Relaxed point defects in Fe17Ni12 (I-43m)

Each is one defect in a periodic cell, named by the atoms that it adds and removes. Nearby atoms may have rearranged, and its site needn't be the most stable one. Unless it was free, the lattice is the bulk crystal's, which may come from another functional.

One Fe vacancy (Fe33Ni24, net moment 113.2 μB), relaxed in r2SCAN:
57
Lattice="0 0 -8.7381 0 8.7381 0 8.7381 0 0" pbc="T T T"
Fe 5.702 3.059 -8.363
Fe 3.053 5.708 -8.345
Ni 6.415 0.731 -7.865
Ni 8.021 2.346 -7.843
Ni 0.729 6.408 -7.818
Ni 2.325 8.037 -7.754
Fe 4.086 1.25 -7.503
Fe 1.24 4.067 -7.507
Fe 7.513 4.673 -7.512
Fe 4.682 7.522 -7.512
Fe 1.67 1.664 -7.166
Fe 7.086 7.086 -7.243
Ni 3.569 3.584 -6.879
Ni 5.181 5.19 -6.875
Ni 8.539 0.219 -6.355
Fe 5.929 2.843 -5.901
Fe 2.831 5.955 -5.88
Fe 5.749 0.379 -5.648
Fe 8.42 3.028 -5.638
Fe 0.363 5.666 -5.612
Fe 3.148 8.441 -5.58
Ni 3.641 1.963 -5.196
Ni 1.932 3.646 -5.202
Ni 6.829 5.118 -5.204
Ni 5.127 6.839 -5.202
Fe 7.39 7.378 -4.753
Ni 1.358 1.349 -4.726
Fe 4.407 4.418 -4.321
Fe 1.091 7.676 -4.252
Fe 7.661 1.091 -4.158
Ni 5.239 1.859 -3.553
Ni 6.922 3.488 -3.56
Ni 1.855 5.248 -3.545
Ni 3.484 6.924 -3.548
Fe 5.56 8.362 -3.163
Fe 3.096 0.421 -3.112
Fe 0.42 3.116 -3.141
Fe 8.36 5.576 -3.142
Fe 2.859 2.863 -2.828
Fe 5.887 5.893 -2.835
Ni 0.806 0.807 -2.463
Ni 7.9 7.893 -2.528
Ni 5.213 3.546 -1.908
Ni 3.539 5.219 -1.892
Fe 7.204 1.533 -1.633
Fe 1.522 7.215 -1.64
Fe 4.785 1.222 -1.203
Fe 7.533 3.953 -1.207
Fe 1.217 4.797 -1.191
Fe 3.941 7.538 -1.187
Ni 2.497 0.844 -0.774
Ni 0.859 2.508 -0.808
Ni 7.898 6.242 -0.813
Ni 6.236 7.89 -0.837
Fe 3.205 3.207 -0.386
Fe 5.542 5.545 -0.386
Fe 0.012 0.005 -0.129

One Ni vacancy (Fe34Ni23, net moment 115.2 μB), relaxed in r2SCAN:
57
Lattice="0 0 -8.7381 0 8.7381 0 8.7381 0 0" pbc="T T T"
Fe 8.701 8.701 -8.591
Fe 5.5 3.155 -8.354
Fe 3.155 5.5 -8.354
Ni 6.203 0.792 -7.932
Ni 7.847 2.457 -7.9
Ni 0.792 6.203 -7.932
Ni 2.457 7.847 -7.9
Fe 3.913 1.171 -7.529
Fe 1.171 3.913 -7.529
Fe 7.486 4.751 -7.544
Fe 4.751 7.486 -7.544
Fe 1.492 1.492 -7.114
Fe 7.168 7.168 -7.109
Ni 5.163 5.163 -6.851
Ni 3.493 3.493 -6.832
Ni 7.862 0.782 -6.213
Ni 0.782 7.862 -6.213
Fe 5.856 2.8 -5.919
Fe 2.8 5.856 -5.919
Fe 5.554 0.339 -5.609
Fe 8.314 3.113 -5.578
Fe 0.339 5.554 -5.609
Fe 3.113 8.314 -5.578
Ni 3.469 1.815 -5.174
Ni 1.815 3.469 -5.174
Ni 6.838 5.188 -5.187
Ni 5.188 6.838 -5.187
Fe 1.088 1.088 -4.596
Fe 7.561 7.561 -4.493
Fe 4.33 4.33 -4.401
Fe 7.353 1.279 -3.97
Fe 1.279 7.353 -3.97
Ni 5.088 1.882 -3.538
Ni 6.794 3.559 -3.536
Ni 1.882 5.088 -3.538
Ni 3.559 6.794 -3.536
Fe 2.965 0.331 -3.086
Fe 0.331 2.965 -3.086
Fe 8.343 5.565 -3.143
Fe 5.565 8.343 -3.143
Fe 5.876 5.876 -2.855
Fe 2.796 2.796 -2.828
Ni 0.186 0.186 -2.39
Ni 5.14 3.528 -1.868
Ni 3.528 5.14 -1.868
Fe 7.039 1.62 -1.485
Fe 1.62 7.039 -1.485
Fe 4.627 1.195 -1.229
Fe 7.472 4.017 -1.222
Fe 1.195 4.627 -1.229
Fe 4.017 7.472 -1.222
Ni 2.299 0.688 -0.871
Ni 0.688 2.299 -0.871
Ni 7.979 6.365 -0.948
Ni 6.365 7.979 -0.948
Fe 3.012 3.012 -0.373
Fe 5.649 5.649 -0.393
